Relaxed surfaces of NaCsAl2S2Te2 (C2/c)

Miller indices refer to the conventional cell with roughly a = 11.5 Å, b = 11.1 Å, c = 15.8 Å, beta = 98.2°. A slab's termination, or an adsorbate's site, needn't be the most stable one. Unless it was free, the lattice is the bulk crystal's, which may come from another functional.

A (001) slab (8 Al, 4 Cs, 4 Na, 8 S and 8 Te atoms), relaxed in r2SCAN+rVV10 with the first 12 atoms held:
32
Lattice="7.9978 0 0 -0.1932 7.9955 0 0 0 30.4781" pbc="T T F"
Al 3.552 7.43 12.403
Al 7.359 7.502 12.429
Na 1.652 2.459 13.032
Cs 5.572 3.588 13.365
Te 1.474 7.496 13.955
Te 5.433 7.509 14.182
Te 7.784 3.01 16.296
Te 3.744 3.024 16.524
Cs 7.645 6.932 17.113
Na 3.76 0.065 17.447
Al 5.858 3.017 18.049
Al 1.667 3.089 18.075
Te 5.433 7.562 8.149
Te 5.69 3.531 8.377
Cs 1.488 7.577 8.825
Na 0.496 3.633 9.795
Al 5.582 1.448 9.928
Al 5.412 5.638 9.884
S 3.513 5.562 11.126
S 7.334 5.682 11.131
S 3.697 1.382 11.209
S 7.52 1.438 11.213
S 1.715 1.142 19.269
S 5.89 1.086 19.265
S 5.882 4.837 19.347
S 1.706 4.957 19.352
Al 7.828 1.076 20.55
Al 7.805 4.881 20.594
Na 4.723 6.886 20.683
Cs 3.731 2.943 21.653
Te 7.526 6.988 22.101
Te 7.783 2.957 22.329

A (001) slab (16 Al, 8 Cs, 8 Na, 16 S and 16 Te atoms), relaxed in r2SCAN+rVV10 with the first 32 atoms held:
64
Lattice="7.9978 0 0 -0.1932 7.9955 0 0 0 46.6897" pbc="T T F"
Te 7.784 3.01 16.296
Te 3.744 3.024 16.524
Cs 7.645 6.932 17.113
Na 3.76 0.065 17.447
Al 5.858 3.017 18.049
Al 1.667 3.089 18.075
S 1.699 1.144 19.249
S 5.895 1.079 19.292
S 5.868 4.881 19.334
S 1.705 4.98 19.292
Al 7.834 1.088 20.535
Al 7.814 4.896 20.509
Na 4.74 6.916 21.137
Cs 3.706 2.97 21.471
Te 7.698 6.971 22.06
Te 7.78 3.014 22.288
Te 4.337 0.772 24.402
Te 4.226 4.81 24.629
Cs 0.413 0.816 25.219
Na 7.184 4.866 25.552
Al 4.283 2.698 26.154
Al 4.11 6.886 26.181
S 2.421 2.642 27.44
S 6.222 2.707 27.398
S 2.221 6.802 27.398
S 6.056 6.901 27.355
Al 2.452 0.697 28.615
Al 6.259 0.769 28.641
Na 0.359 3.721 29.243
Cs 4.279 4.85 29.576
Te 0.375 0.762 30.166
Te 4.333 0.776 30.394
Te 5.585 7.722 8.268
Te 6.065 3.617 8.545
Cs 1.541 7.756 8.868
Al 5.593 5.751 9.934
Al 5.771 1.564 10.105
Na 1.032 3.815 10.338
S 3.62 5.65 11.086
S 3.793 1.492 11.304
S 7.443 5.84 11.264
S 7.67 1.561 11.468
Al 3.628 7.491 12.39
Al 7.465 7.606 12.629
Cs 5.601 3.76 13.359
Na 1.815 2.289 13.715
Te 1.628 7.278 14.07
Te 5.441 7.59 14.268
Te 6.483 4.191 32.422
Te 2.298 4.503 32.62
Na 2.304 1.497 32.974
Cs 6.516 0.026 33.331
Al 4.459 4.176 34.06
Al 0.298 4.291 34.3
S 4.447 2.225 35.222
S 0.327 2.294 35.385
S 4.481 5.941 35.425
S 0.306 6.131 35.603
Na 2.894 7.966 36.352
Al 6.346 2.222 36.585
Al 6.331 6.031 36.756
Cs 2.385 4.026 37.821
Te 6.052 0.169 38.144
Te 6.339 4.059 38.422

A (11-2) slab (16 Al, 8 Cs, 8 Na, 16 S and 16 Te atoms), relaxed in r2SCAN+rVV10 with the first 20 atoms held:
64
Lattice="7.9978 0 0 0.9064 21.9034 0 0 0 28.8466" pbc="T T F"
Na 2.225 16.892 12.19
Te 3.414 10.718 12.256
Te 7.372 10.558 12.419
Na 3.398 13.39 13.825
S 7.807 4.977 13.938
Cs 5.645 2.111 13.96
S 3.644 5.075 13.983
Cs 1.586 8.001 13.962
Al 7.149 17.785 14.108
Te 7.182 20.367 14.304
Te 1.722 1.536 14.542
Al 1.755 4.118 14.739
Cs 7.318 13.903 14.884
S 5.26 16.828 14.864
S 1.097 16.926 14.909
Cs 3.259 19.792 14.887
Na 5.506 8.513 15.022
Te 1.532 11.345 16.428
Te 5.491 11.186 16.591
Na 6.68 5.011 16.656
Te 7.407 15.095 8.281
Al 7.412 12.621 8.672
Cs 3.43 14.477 8.732
S 5.527 11.544 8.921
S 1.31 11.581 8.993
Cs 7.454 8.507 9.089
Na 5.71 2.79 9.598
Te 1.696 5.987 10.568
Te 5.718 5.679 10.658
Al 7.324 15.051 10.971
Te 2.986 20.773 11.101
S 7.867 2.331 11.174
S 3.586 2.5 11.178
Al 5.48 11.838 11.181
Al 1.311 11.859 11.253
Na 8.049 20.905 11.431
Te 7.245 17.558 11.459
Al 7.844 4.548 11.699
S 5.438 14.031 11.718
Al 3.575 4.664 11.757
S 1.268 14.09 11.766
Al 1.806 1.29 11.87
Al 7.098 20.613 16.977
S 7.636 7.813 17.081
S 3.466 7.872 17.128
Al 5.329 17.239 17.09
Al 1.06 17.355 17.147
Na 0.856 0.999 17.416
Te 1.66 4.346 17.388
Al 7.593 10.045 17.594
Te 5.919 1.131 17.745
Al 3.424 10.065 17.666
S 5.318 19.404 17.669
S 1.037 19.573 17.672
Al 1.581 6.852 17.876
Te 3.186 16.224 18.189
Te 7.208 15.917 18.279
Na 3.194 19.113 19.249
Cs 1.45 13.396 19.758
S 7.595 10.323 19.854
S 3.377 10.36 19.925
Cs 5.475 7.426 20.115
Al 1.492 9.282 20.175
Te 1.497 6.808 20.565

A (11-1) slab (16 Al, 8 Cs, 8 Na, 16 S and 16 Te atoms), relaxed in r2SCAN+rVV10 with the first 30 atoms held:
64
Lattice="7.9978 0 0 1.0996 17.5544 0 0 0 31.6644" pbc="T T F"
Te 1.529 4.473 12.77
Al 1.107 15.299 13.133
Al 5.298 15.296 13.057
S 7.614 7.917 13.361
S 3.451 7.994 13.436
Te 3.221 13.888 13.713
Al 1.562 6.838 13.826
Te 7.179 13.683 13.812
Al 6.029 0.781 13.961
Cs 1.393 10.755 14.403
S 5.266 17.127 14.403
S 9.068 17.191 14.447
Te 5.972 3 15.327
Na 5.313 10.88 15.574
Na 0.932 2.169 15.732
Na 6.486 7.032 15.932
Na 3.205 15.875 16.091
Te 1.446 6.201 16.337
S 7.448 9.564 17.217
S 3.251 9.629 17.261
Cs 7.125 16 17.261
Al 1.389 8.42 17.703
Al 5.856 2.363 17.839
Te 1.339 13.072 17.852
Te 5.297 12.867 17.952
S 3.967 1.207 18.228
S 7.802 1.284 18.303
Al 7.411 11.456 18.531
Al 3.22 11.459 18.608
Te 5.89 4.728 18.894
Te 1.748 3.321 8.546
Na 5.52 7.553 8.536
Na 6.885 3.783 9.041
S 7.644 6.436 9.891
S 3.448 6.567 9.935
Cs 7.305 12.912 9.933
Al 1.626 5.251 10.189
Te 1.507 10.021 10.512
Te 5.515 9.793 10.594
S 5.317 15.726 10.825
S 1.115 15.766 10.909
Al 7.202 16.805 10.924
Al 7.629 8.347 11.14
Al 3.394 8.407 11.22
Cs 2.115 1.039 11.497
Te 6.075 1.698 11.451
Cs 5.415 5.268 12.477
Cs 2.003 3.933 19.187
Te 1.343 7.503 20.213
Cs 5.303 8.162 20.168
Al 4.025 0.794 20.444
Al 7.787 0.853 20.524
Al 1.316 9.95 20.741
S 3.201 11.029 20.839
S 7.403 10.989 20.756
Te 3.003 16.962 21.07
Te 7.011 16.735 21.152
Al 5.792 3.95 21.475
S 3.97 2.634 21.729
Cs 1.213 13.844 21.731
S 7.772 2.764 21.773
Na 0.533 5.418 22.624
Na 1.898 1.648 23.129
Te 5.67 5.88 23.118

A (110) slab (16 Al, 8 Cs, 8 Na, 16 S and 16 Te atoms), relaxed in r2SCAN+rVV10 with the first 26 atoms held:
64
Lattice="7.9978 0 0 1.2929 16.2607 0 0 0 31.1355" pbc="T T F"
Te 1.529 0.346 12.782
Cs 5.452 1.164 12.801
Na 3.398 9.618 12.946
Al 7.604 4.572 13.114
Al 3.413 4.541 13.184
Te 5.491 6.092 13.239
Te 1.532 6.321 13.243
Cs 7.318 9.198 14.046
Na 2.225 13.209 14.375
Te 7.265 14.133 14.391
Al 1.562 1.974 14.796
S 7.614 3.146 14.872
S 3.451 3.181 14.974
S 5.26 11.219 16.161
S 1.097 11.253 16.264
Al 7.149 12.425 16.34
Te 1.446 0.266 16.745
Na 6.486 1.19 16.761
Cs 1.393 5.201 17.089
Te 7.179 8.079 17.892
Te 3.221 8.307 17.897
Al 1.107 9.827 18.021
Al 5.298 9.859 17.952
Na 5.313 4.781 18.189
Cs 3.259 13.235 18.335
Te 7.182 14.053 18.354
S 5.435 11.637 8.203
S 1.273 11.635 8.291
Te 1.703 1.457 8.459
Al 7.341 12.52 8.709
Cs 1.548 5.551 9.006
Na 6.856 1.235 9.207
Cs 3.344 14.063 9.903
Te 3.368 8.743 10.045
Al 5.438 10.309 10.024
Te 7.332 8.529 10.118
Al 1.263 10.282 10.094
Te 7.299 14.582 10.231
Na 5.566 5.392 10.39
Al 1.626 2.217 10.882
S 7.645 3.466 11.107
S 3.475 3.533 11.166
S 1.236 11.531 12.048
S 5.398 11.514 11.968
Al 7.288 12.73 12.183
Al 1.423 1.669 18.952
S 7.475 2.868 19.088
S 3.313 2.885 19.168
S 1.066 10.933 20.029
S 5.236 10.866 19.969
Al 7.085 12.182 20.253
Na 3.145 9.007 20.745
Te 2.704 16.078 20.905
Al 7.448 4.117 21.042
Te 1.379 5.87 21.018
Al 3.273 4.09 21.112
Te 5.343 5.656 21.091
Cs 5.367 0.336 21.232
Na 1.855 13.164 21.928
Cs 7.163 8.848 22.13
Al 1.37 1.879 22.426
Te 7.008 12.942 22.677
S 7.438 2.764 22.844
S 3.276 2.762 22.932

A (111) slab (16 Al, 8 Cs, 8 Na, 16 S and 16 Te atoms), relaxed in r2SCAN+rVV10 with the first 26 atoms held:
64
Lattice="7.9978 0 0 1.4861 18.6686 0 0 0 29.2212" pbc="T T F"
Te 6.783 16.102 12.032
Te 2.825 16.306 12.133
S 8.907 12.74 12.251
S 4.744 12.728 12.358
Cs 3.259 5.68 12.746
Te 2.739 9.336 12.714
Te 7.182 6.412 13.113
Na 7.779 10.165 13.124
S 5.266 2.846 13.23
Na 3.205 0.746 13.273
S 1.07 2.851 13.308
Al 7.129 3.935 13.916
Cs 8.611 18.565 14.088
Cs 2.686 13.652 15.133
Al 2.682 9.613 15.305
S 8.74 10.697 15.913
Na 6.606 12.802 15.948
S 4.544 10.702 15.991
Na 2.032 3.383 16.097
Te 2.628 7.136 16.108
Te 7.072 4.212 16.507
Cs 6.552 7.868 16.475
S 5.067 0.82 16.863
S 0.904 0.808 16.971
Te 8.471 15.911 17.088
Te 4.513 16.115 17.189
Cs 2.731 17.611 8.353
Al 2.829 13.603 8.936
S 4.713 14.73 9.041
S 8.92 14.697 9.008
Te 2.828 11.116 9.055
Na 2.399 6.943 9.219
Cs 6.789 11.736 9.285
Te 7.622 8.239 9.462
Na 6.553 17.785 9.651
S 5.242 4.912 9.947
S 1.036 4.718 10.009
Te 7.135 1.256 10.159
Te 3.206 1.469 10.254
Al 7.18 5.967 10.516
Al 5.29 2.938 10.947
Al 1.064 2.775 11.024
Al 4.725 14.719 11.349
Al 8.882 14.777 11.304
Al 2.853 11.675 11.68
Al 6.958 1.873 17.541
Al 2.414 17.44 17.917
Al 6.572 17.498 17.872
Al 8.746 10.774 18.197
Al 4.52 10.61 18.274
Al 2.63 7.581 18.706
Te 6.604 12.08 18.968
Te 2.676 12.292 19.062
S 0.777 8.83 19.212
S 4.569 8.636 19.274
Na 4.744 14.432 19.57
Te 2.189 5.309 19.759
Cs 3.022 1.812 19.936
Na 7.411 6.605 20.002
Te 6.982 2.433 20.166
S 2.377 17.52 20.213
S 6.584 17.487 20.18
Al 8.468 18.614 20.285
Cs 8.566 14.606 20.868

A (11-2) slab (24 Al, 12 Cs, 12 Na, 24 S and 24 Te atoms), relaxed in r2SCAN+rVV10 with the first 46 atoms held:
96
Lattice="7.9978 0 0 0.9064 21.9034 0 0 0 34.7644" pbc="T T F"
Na 3.398 13.39 13.825
S 7.807 4.977 13.938
Cs 5.645 2.111 13.96
S 3.644 5.075 13.983
Cs 1.586 8.001 13.962
Al 7.149 17.785 14.108
Te 7.182 20.367 14.304
Te 1.722 1.536 14.542
Al 1.755 4.118 14.739
Cs 7.318 13.903 14.884
S 5.26 16.828 14.864
S 1.097 16.926 14.909
Cs 3.259 19.792 14.887
Na 5.506 8.513 15.022
Te 1.532 11.345 16.428
Te 5.491 11.186 16.591
Na 6.68 5.011 16.656
Al 7.129 20.365 16.908
S 7.641 7.829 17.013
S 3.445 7.904 17.033
Al 5.298 17.199 17.082
Al 1.107 17.227 17.153
Te 1.64 4.366 17.318
Te 6.165 1.011 17.446
Al 7.604 10.053 17.612
Al 3.413 10.081 17.683
S 5.266 19.376 17.732
S 1.07 19.451 17.751
Al 1.582 6.915 17.856
Na 1.125 0.365 18.108
Te 3.221 16.094 18.173
Te 7.179 15.935 18.336
Na 3.205 18.767 19.742
Cs 5.452 7.488 19.878
S 7.614 10.354 19.856
S 3.451 10.452 19.9
Cs 1.393 13.377 19.88
Al 6.049 1.258 20.026
Te 6.083 3.84 20.222
Te 1.529 6.913 20.46
Al 1.562 9.495 20.657
S 4.16 0.301 20.782
S 7.995 0.399 20.827
Cs 2.159 3.265 20.805
Cs 7.125 19.279 20.802
Na 5.313 13.89 20.94
Te 7.412 15.174 8.313
Al 7.414 12.692 8.676
S 5.528 11.618 8.918
Cs 3.417 14.596 8.859
S 1.307 11.647 8.991
Cs 7.466 8.573 9.171
Na 5.716 2.821 9.56
Te 1.69 5.906 10.532
Te 5.718 5.654 10.647
Al 7.358 15.08 11
Te 2.947 20.75 11.118
S 7.855 2.279 11.184
S 3.608 2.458 11.173
Al 5.485 11.898 11.18
Al 1.303 11.921 11.256
Na 7.999 21.168 11.379
Te 7.175 17.607 11.479
Al 7.834 4.525 11.71
S 5.461 14.083 11.745
Al 3.58 4.641 11.763
S 1.28 14.134 11.796
Al 1.82 1.299 11.915
Te 3.416 10.757 12.223
Na 2.148 17.91 12.212
Te 7.365 10.635 12.442
Te 1.346 16.645 22.323
Te 5.295 16.523 22.541
Na 6.563 9.37 22.553
Al 5.985 4.078 22.849
Al 4.225 0.736 23.002
S 7.431 13.146 22.969
S 3.25 13.197 23.02
Al 7.969 0.851 23.054
Te 1.536 9.673 23.285
Na 0.712 6.112 23.385
Al 7.408 15.359 23.508
S 4.197 2.918 23.591
S 7.947 3.098 23.58
Te 5.764 6.53 23.647
Al 3.226 15.382 23.584
Al 1.353 12.2 23.764
Te 2.993 21.626 24.117
Te 7.021 21.374 24.233
Na 2.088 2.556 25.205
Cs 1.245 18.707 25.593
S 7.404 15.633 25.774
S 3.183 15.662 25.847
Cs 5.294 12.684 25.905
Al 1.297 14.588 26.089
Te 1.299 12.106 26.452

A (11-1) slab (24 Al, 12 Cs, 12 Na, 24 S and 24 Te atoms), relaxed in r2SCAN+rVV10 with the first 38 atoms held:
96
Lattice="7.9978 0 0 1.0996 17.5544 0 0 0 39.0483" pbc="T T F"
Te 5.972 3 15.327
Na 5.313 10.88 15.574
Na 0.932 2.169 15.732
Na 6.486 7.032 15.932
Na 3.205 15.875 16.091
Te 1.446 6.201 16.337
S 7.448 9.564 17.217
S 3.251 9.629 17.261
Cs 7.125 16 17.261
Al 1.389 8.42 17.703
Al 5.856 2.363 17.839
Te 1.339 13.072 17.852
Te 5.297 12.867 17.952
S 3.967 1.207 18.228
S 7.802 1.284 18.303
Al 7.411 11.456 18.531
Al 3.22 11.459 18.608
Te 5.89 4.728 18.894
Cs 1.966 3.99 19.249
Cs 5.259 8.278 19.8
Te 1.335 7.54 20.154
Al 4.005 0.808 20.441
Al 7.812 0.811 20.517
S 7.421 10.983 20.745
S 3.258 11.061 20.82
Te 3.027 16.955 21.096
Al 1.369 9.905 21.21
Te 6.985 16.75 21.196
Al 5.836 3.848 21.345
S 3.974 2.639 21.787
S 7.775 2.703 21.831
Cs 1.2 13.822 21.787
Te 5.779 6.067 22.711
Na 5.12 13.947 22.958
Na 0.739 5.235 23.116
Na 6.293 10.099 23.316
Na 1.912 1.388 23.474
Te 1.253 9.268 23.721
Te 1.677 3.386 8.467
Na 5.483 7.62 8.569
Na 6.821 3.813 9.058
S 7.588 6.466 9.916
S 3.409 6.598 9.94
Cs 7.26 12.912 9.961
Al 1.581 5.283 10.145
Te 1.448 10.02 10.563
Te 5.466 9.816 10.688
S 5.284 15.706 10.85
S 1.074 15.744 10.94
Al 7.165 16.792 10.961
Al 7.57 8.349 11.21
Al 3.344 8.414 11.264
Cs 2.078 1.03 11.377
Te 6.047 1.697 11.451
Cs 5.357 5.266 12.478
Te 1.497 4.432 12.699
Al 5.239 15.301 13.091
Al 1.085 15.292 13.174
S 7.571 7.878 13.429
S 3.389 7.989 13.477
Te 3.186 13.885 13.746
Al 1.522 6.774 13.802
Te 7.135 13.708 13.863
Al 5.996 0.802 13.986
S 5.194 17.193 14.33
Cs 1.362 10.711 14.4
S 9.041 17.225 14.402
Cs 5.863 1.557 24.648
S 7.281 12.597 24.647
S 3.13 12.629 24.719
Al 1.229 11.465 25.063
Al 5.703 5.494 25.246
Te 1.19 16.114 25.186
Te 5.138 15.937 25.303
S 3.836 4.279 25.571
S 7.652 4.39 25.619
Al 7.24 14.53 25.874
Al 3.086 14.521 25.957
Te 5.728 7.836 26.35
Cs 1.868 7.002 26.571
Te 1.177 10.571 27.597
Cs 5.147 11.238 27.671
Al 3.881 3.854 27.784
Al 7.652 3.919 27.838
Al 1.16 13.03 28.088
S 7.25 14.078 28.108
S 3.04 14.116 28.199
Te 1.759 2.451 28.36
Te 5.777 2.248 28.485
Al 5.644 6.985 28.903
S 3.816 5.669 29.108
S 7.635 5.801 29.132
Cs 1.065 16.91 29.087
Na 8.402 8.455 29.99
Na 1.742 4.648 30.479
Te 5.548 8.881 30.581

A (111) slab (24 Al, 12 Cs, 12 Na, 24 S and 24 Te atoms), relaxed in r2SCAN+rVV10 with the first 36 atoms held:
96
Lattice="7.9978 0 0 1.4861 18.6686 0 0 0 36.1644" pbc="T T F"
Al 7.129 3.935 13.916
Cs 8.611 18.565 14.088
Cs 2.686 13.652 15.133
Al 2.682 9.613 15.305
S 8.74 10.697 15.913
Na 6.606 12.802 15.948
S 4.544 10.702 15.991
Na 2.032 3.383 16.097
Te 2.628 7.136 16.108
Te 7.072 4.212 16.507
Cs 6.552 7.868 16.475
S 5.067 0.82 16.863
S 0.904 0.808 16.971
Te 8.471 15.911 17.088
Te 4.513 16.115 17.189
Al 6.956 1.836 17.54
Al 6.591 17.495 17.902
Al 2.4 17.436 17.951
Al 8.704 10.816 18.213
Al 4.512 10.757 18.263
Al 2.662 7.748 18.625
Te 6.59 12.137 18.975
Te 2.632 12.341 19.076
S 0.716 8.775 19.194
S 4.551 8.763 19.301
Cs 3.066 1.716 19.689
Te 2.546 5.371 19.658
Te 6.989 2.448 20.056
Na 7.586 6.2 20.067
Na 4.498 15.45 20.216
S 6.559 17.55 20.174
S 2.363 17.555 20.251
Al 8.422 18.639 20.859
Cs 8.417 14.6 21.031
Cs 2.493 9.687 22.076
Al 2.489 5.648 22.248
Cs 2.756 17.61 8.328
Te 2.828 11.179 8.919
Na 2.578 6.494 9.107
Al 2.831 13.68 9.053
Te 7.763 7.985 9.22
Cs 6.794 11.712 9.244
S 4.743 14.794 9.16
S 8.902 14.756 9.163
S 5.188 4.785 9.909
S 1.01 4.483 10.038
Na 6.582 17.408 10.129
Te 7.071 1.116 10.197
Al 7.177 5.795 10.422
Te 3.2 1.215 10.526
Al 5.241 2.82 10.962
Al 1.038 2.561 11.12
Al 4.735 14.667 11.475
Al 8.889 14.669 11.474
Al 2.858 11.569 11.588
Na 7.98 9.147 12.074
S 8.917 12.547 12.182
S 4.745 12.587 12.222
Te 2.831 16.241 12.26
Te 6.797 15.754 12.601
Te 2.963 9.254 12.702
Cs 3.157 5.612 12.762
Te 7.112 6.344 13.02
S 5.269 2.841 13.237
S 1.041 2.761 13.395
Na 3.279 0.857 13.744
Na 6.338 8.726 22.42
S 0.578 6.822 22.77
S 4.348 6.742 22.927
Te 2.506 3.239 23.144
Cs 6.46 3.971 23.403
Te 6.654 0.329 23.462
Te 4.306 12.498 23.563
Te 8.273 12.011 23.905
S 6.359 15.665 23.942
S 2.186 15.705 23.982
Na 1.637 0.436 24.09
Al 8.246 16.683 24.576
Al 2.214 13.583 24.69
Al 6.368 13.585 24.689
Al 0.582 7.023 25.044
Al 4.377 6.764 25.202
Te 6.418 8.368 25.638
Al 2.44 3.788 25.743
Te 2.546 8.468 25.968
Na 4.521 10.844 26.035
S 0.61 5.101 26.127
S 4.429 4.798 26.256
Te 1.854 1.599 26.945
Cs 4.309 16.54 26.92
S 2.201 13.496 27.002
S 6.36 13.458 27.004
Na 7.04 3.089 27.058
Al 8.272 14.572 27.112
Te 8.276 17.073 27.246
Cs 8.347 10.642 27.837

A (223) slab (32 Al, 16 Cs, 16 Na, 32 S and 32 Te atoms), relaxed in r2SCAN+rVV10 with the first 64 atoms held:
128
Lattice="7.9978 0 0 3.1654 41.8817 0 0 0 32.6383" pbc="T T F"
Na 3.398 2.565 14
Te 8.858 21.949 14.087
Na 3.904 28.169 14.128
Al 3.048 13.644 14.249
Te 4.9 22.133 14.221
S 5.46 4.643 14.307
Cs 3.452 7.519 14.299
S 1.263 4.635 14.384
Al 4.899 16.672 14.391
Al 9.09 16.738 14.352
Al 4.554 34.444 14.38
S 6.939 25.515 14.459
S 2.776 25.485 14.563
Cs 7.318 1.592 14.664
Te 8.944 28.919 14.669
Te 7.376 8.18 14.782
Te 4.501 31.868 14.761
Te 2.932 11.129 14.874
Cs 4.559 38.455 14.88
S 1.102 14.563 14.981
S 4.937 14.533 15.084
Al 7.322 5.604 15.164
Al 2.786 23.31 15.191
Al 6.977 23.376 15.152
Cs 8.424 32.529 15.244
S 6.417 35.404 15.237
S 10.613 35.413 15.159
Te 6.977 17.914 15.322
Al 8.828 26.404 15.294
Na 7.972 11.879 15.415
Te 3.019 18.099 15.456
Na 8.478 37.483 15.543
Na 4.884 20.975 17.095
Na 2.225 4.698 17.223
Te 10.344 40.359 17.182
Al 4.534 32.054 17.344
Te 6.386 40.544 17.316
S 6.946 23.054 17.402
Cs 4.938 25.929 17.394
Al 10.576 35.148 17.447
Al 2.875 10.973 17.475
S 2.749 23.045 17.479
Al 6.385 35.082 17.486
S 5.26 2.044 17.554
S 1.097 2.014 17.657
Te 7.265 5.447 17.764
Cs 8.804 20.003 17.758
Te 2.821 8.397 17.856
Te 8.862 26.59 17.877
Cs 2.879 14.984 17.975
Te 4.418 29.539 17.969
S 2.588 32.973 18.076
S 6.423 32.943 18.179
Al 8.464 41.786 18.247
Cs 6.745 9.058 18.339
S 0.936 11.941 18.254
S 4.738 11.933 18.331
Al 8.808 24.014 18.258
Al 4.273 41.72 18.286
Al 7.149 2.933 18.389
Te 8.463 36.325 18.417
Na 9.458 30.289 18.51
Na 6.799 14.011 18.638
Te 4.505 36.509 18.551
Te 4.686 37.142 8.35
Cs 1.46 1.707 8.749
Cs 8.689 37.675 8.861
Al 4.673 39.567 9.01
S 6.619 40.616 9.248
S 10.754 40.66 9.234
Na 5.225 1.202 10.606
Na 2.677 9.152 10.936
Te 7.295 3.469 11.041
Al 4.69 36.975 11.046
Te 3.413 3.703 11.143
S 1.207 6.918 11.412
S 5.443 7.187 11.399
Te 7.933 10.511 11.413
Al 6.598 40.042 11.479
Al 10.764 40.226 11.488
Te 3.016 13.472 11.565
Te 4.437 34.512 11.716
Al 3.022 15.945 11.828
S 10.804 38.006 11.81
Cs 6.99 13.999 11.903
Cs 2.948 19.994 11.897
S 6.616 37.844 11.858
Al 1.245 4.844 12.118
Al 5.483 5.074 12.066
Al 7.398 8.131 12.135
S 4.909 17.037 12.118
S 9.114 17.018 12.077
Na 9.627 35.594 12.598
Te 4.756 41.519 12.564
Te 8.631 40.997 12.782
Na 6.784 19.933 13.218
Na 6.579 38.525 19.42
Te 4.731 17.461 19.856
Na 3.735 22.864 20.04
Te 8.606 16.94 20.074
Al 2.799 8.446 20.503
Al 0.954 11.733 20.52
S 8.453 41.421 20.52
Al 4.714 11.503 20.572
S 4.248 41.44 20.561
Cs 3.207 2.578 20.735
Cs 10.414 38.464 20.742
Al 7.175 0.631 20.81
S 2.559 20.452 20.828
S 6.747 20.614 20.78
Te 8.926 23.946 20.923
Te 7.181 3.104 21.073
Te 2.265 6.066 21.225
S 4.754 9.39 21.239
S 0.992 9.658 21.227
Al 2.599 18.233 21.151
Al 6.764 18.416 21.159
Te 6.784 12.873 21.495
Te 2.902 13.107 21.597
Al 8.673 21.483 21.593
Na 7.52 7.424 21.703
Na 4.972 15.374 22.032
S 2.608 17.798 23.405
S 6.744 17.843 23.39
Al 8.689 18.891 23.628
Cs 4.674 20.783 23.777
Cs 8.737 14.869 23.89
Te 8.677 21.316 24.289

A (112) slab (16 Al, 8 Cs, 8 Na, 16 S and 16 Te atoms), relaxed in r2SCAN+rVV10 with the first 32 atoms held:
64
Lattice="7.9978 0 0 1.6793 23.6745 0 0 0 29.8121" pbc="T T F"
Te 7.17 21.695 12.439
S 5.453 5.668 12.576
Na 2.418 8.343 12.595
Te 3.212 21.86 12.596
S 1.29 5.625 12.675
Al 1.3 3.387 13.014
Al 5.491 3.457 12.984
Te 7.458 9.015 13.23
Al 7.342 6.441 13.521
Te 3.015 11.928 13.706
Al 3.068 14.531 13.665
Cs 6.938 12.52 14.272
Na 3.398 0.823 14.597
S 1.129 15.39 14.564
S 4.931 15.371 14.64
Cs 3.072 18.443 14.685
Cs 8.997 23.447 15.127
S 1.263 2.825 15.248
S 5.46 2.844 15.172
Na 6.992 17.392 15.215
Cs 3.452 5.695 15.54
Al 7.322 3.684 16.147
Te 7.376 6.288 16.106
Al 3.048 11.775 16.292
Te 2.932 9.2 16.582
Al 1.092 14.828 16.798
Al 4.899 14.758 16.828
S 1.102 12.59 17.137
Na 7.972 9.872 17.217
S 4.937 12.547 17.236
Te 8.858 20.029 17.216
Te 4.9 20.195 17.373
Te 3.216 17.856 8.001
Cs 7.179 18.398 8.551
Al 3.194 20.252 8.745
S 5.095 21.301 9.128
S 9.286 21.306 9.09
Cs 1.452 0.616 9.238
Na 5.298 0.272 10.564
Al 3.214 17.551 10.686
Te 3.005 15.016 11.051
Al 5.098 20.604 11.33
Al 9.276 20.708 11.308
S 9.291 18.472 11.516
S 5.132 18.377 11.567
Te 7.384 2.078 11.817
Te 3.405 2.27 11.906
Na 8.198 15.936 12.033
Na 2.192 2.279 17.779
Te 6.985 15.945 17.907
Te 3.007 16.137 17.995
S 6.938 23.513 18.245
S 2.778 23.418 18.296
Al 2.794 21.181 18.505
Al 6.971 21.286 18.482
Te 7.385 3.199 18.761
Al 7.177 0.664 19.126
Na 5.092 17.943 19.248
Cs 8.938 17.599 20.574
S 2.784 20.584 20.722
S 6.974 20.588 20.684
Al 8.875 21.638 21.067
Cs 4.891 23.491 21.261
Te 7.174 0.359 21.811

A (11-1) slab (16 Al, 8 Cs, 8 Na, 16 S and 16 Te atoms), relaxed in r2SCAN+rVV10 with the first 32 atoms held:
64
Lattice="7.9978 0 0 1.0996 17.5544 0 0 0 32.1584" pbc="T T F"
Cs 5.452 5.211 12.663
Te 1.529 4.473 13.017
Al 5.298 15.296 13.304
Al 1.107 15.299 13.38
S 7.614 7.917 13.608
S 3.451 7.994 13.683
Te 3.221 13.888 13.959
Al 1.562 6.838 14.073
Te 7.179 13.683 14.059
Al 6.029 0.781 14.208
Cs 1.393 10.755 14.65
S 5.266 17.127 14.65
S 9.068 17.191 14.694
Te 5.972 3 15.574
Na 5.313 10.88 15.821
Na 0.932 2.169 15.979
Na 6.486 7.032 16.179
Na 3.205 15.875 16.337
Te 1.446 6.201 16.584
S 3.251 9.629 17.508
S 7.448 9.564 17.464
Cs 7.125 16 17.508
Al 1.389 8.42 17.95
Al 5.856 2.363 18.086
Te 1.339 13.072 18.099
Te 5.297 12.867 18.199
S 3.967 1.207 18.475
S 7.802 1.284 18.55
Al 7.411 11.456 18.778
Al 3.22 11.459 18.854
Te 5.89 4.728 19.141
Cs 1.966 3.99 19.496
Te 7.54 16.754 7.985
Na 5.461 7.604 8.719
Na 2.374 16.101 8.857
Cs 7.201 13.168 9.986
S 7.576 6.579 10.134
S 3.364 6.616 10.163
Al 7.209 16.857 10.495
Te 5.476 9.866 10.772
Te 1.491 10.124 10.783
Al 1.472 5.827 10.884
S 5.275 15.781 11.105
S 1.106 15.773 11.227
Al 7.588 8.507 11.427
Al 3.381 8.521 11.496
Te 6.114 1.647 11.741
Cs 2.153 0.912 11.978
Cs 5.265 8.289 20.18
Te 1.304 7.554 20.418
Al 4.037 0.68 20.662
Al 7.828 0.694 20.731
S 7.412 10.982 20.932
S 3.243 10.974 21.053
Al 5.947 3.374 21.274
Te 7.027 16.632 21.375
Te 3.042 16.889 21.386
Al 1.308 9.898 21.664
S 4.055 2.585 21.996
S 7.84 2.621 22.025
Cs 1.317 13.588 22.172
Na 6.144 10.654 23.301
Na 1.957 1.596 23.44
Te 0.978 10.002 24.173
